Relaxed structures from a DFT study of the aqueous cleavage of the Si-Si bond of SiH(SiH3)2-SiH3 (a cluster model of silicon) by water; 3 further explicit waters

They can include metastable forms and fragments. Learned potentials proposed many of the starting structures.

The reactants' complex (18 H, 4 O and 4 Si atoms, singlet), relaxed in B3LYP-D4 in a continuum of water:
26
pbc="F F F"
Si -1.643 -1.072 1.866
Si -1.159 0.673 0.374
Si -1.986 0.136 -1.755
Si -2.174 2.649 1.129
O 2.443 -1.242 1.374
O 1.201 -2.318 -0.833
O 3.191 0.926 -0.149
O 1.753 -0.051 -2.277
H -1.006 -0.833 3.189
H -3.113 -1.173 2.062
H -1.15 -2.372 1.336
H 0.312 0.874 0.311
H -3.471 0.082 -1.701
H -1.592 1.161 -2.757
H -1.489 -1.19 -2.208
H -1.681 3.016 2.484
H -1.892 3.781 0.206
H -3.647 2.46 1.202
H 1.5 -0.903 -1.84
H 2.741 -0.419 0.911
H 1.552 -1.997 0.034
H 4.138 0.927 -0.356
H 1.9 -0.933 2.114
H 2.743 0.635 -0.983
H 2.265 -0.31 -3.058
H 0.263 -2.507 -0.677

The products' complex (18 H, 4 O and 4 Si atoms, singlet), relaxed in B3LYP-D4 in a continuum of water:
26
pbc="F F F"
Si -2.302 -0.056 2.393
Si -1.492 -1.199 0.509
Si -0.06 -2.965 1.129
Si 2.348 0.439 0.796
O -0.737 -0.069 -0.447
O -0.749 2.634 -0.732
O 0.788 2.228 -2.99
O 0.602 -0.484 -2.692
H -3.212 1.052 1.995
H -1.182 0.516 3.185
H -3.058 -1.001 3.258
H -2.646 -1.806 -0.219
H -0.877 -4.061 1.719
H 0.942 -2.537 2.14
H 0.668 -3.505 -0.052
H 1.327 0.501 1.867
H 3.697 0.564 1.408
H 2.149 1.549 -0.164
H -0.236 -0.33 -1.273
H 0.235 2.472 -2.207
H -0.786 1.67 -0.515
H -0.219 3.03 -0.023
H 2.264 -0.86 0.089
H 0.311 2.578 -3.758
H 1.489 -0.839 -2.527
H 0.737 0.479 -2.888

An intermediate (18 H, 4 O and 4 Si atoms, singlet), relaxed in B3LYP-D4 in a continuum of water:
26
pbc="F F F"
Si 0.109 3.256 1.474
Si -0.169 0.918 1.469
Si -2.064 0.329 0.201
Si 1.687 1.378 -2.029
O 0.225 -2.01 -2.229
O 1.2 0.143 0.874
O 1.029 -2.324 0.192
O -0.827 -3.464 1.578
H -0.188 3.843 0.142
H -0.83 3.858 2.462
H 1.496 3.628 1.859
H -0.332 0.434 2.865
H -3.273 1.019 0.729
H -2.311 -1.138 0.237
H -1.877 0.733 -1.218
H 0.878 2.589 -2.466
H 1.158 0.413 -3.096
H 2.996 1.722 -2.722
H -0.743 -1.968 -2.289
H 0.533 -1.121 -2.503
H 1.128 -1.358 0.53
H 1.484 0.551 -0.047
H 0.688 -2.239 -0.773
H 0.298 -2.771 0.749
H -0.639 -3.45 2.531
H -1.656 -2.968 1.479
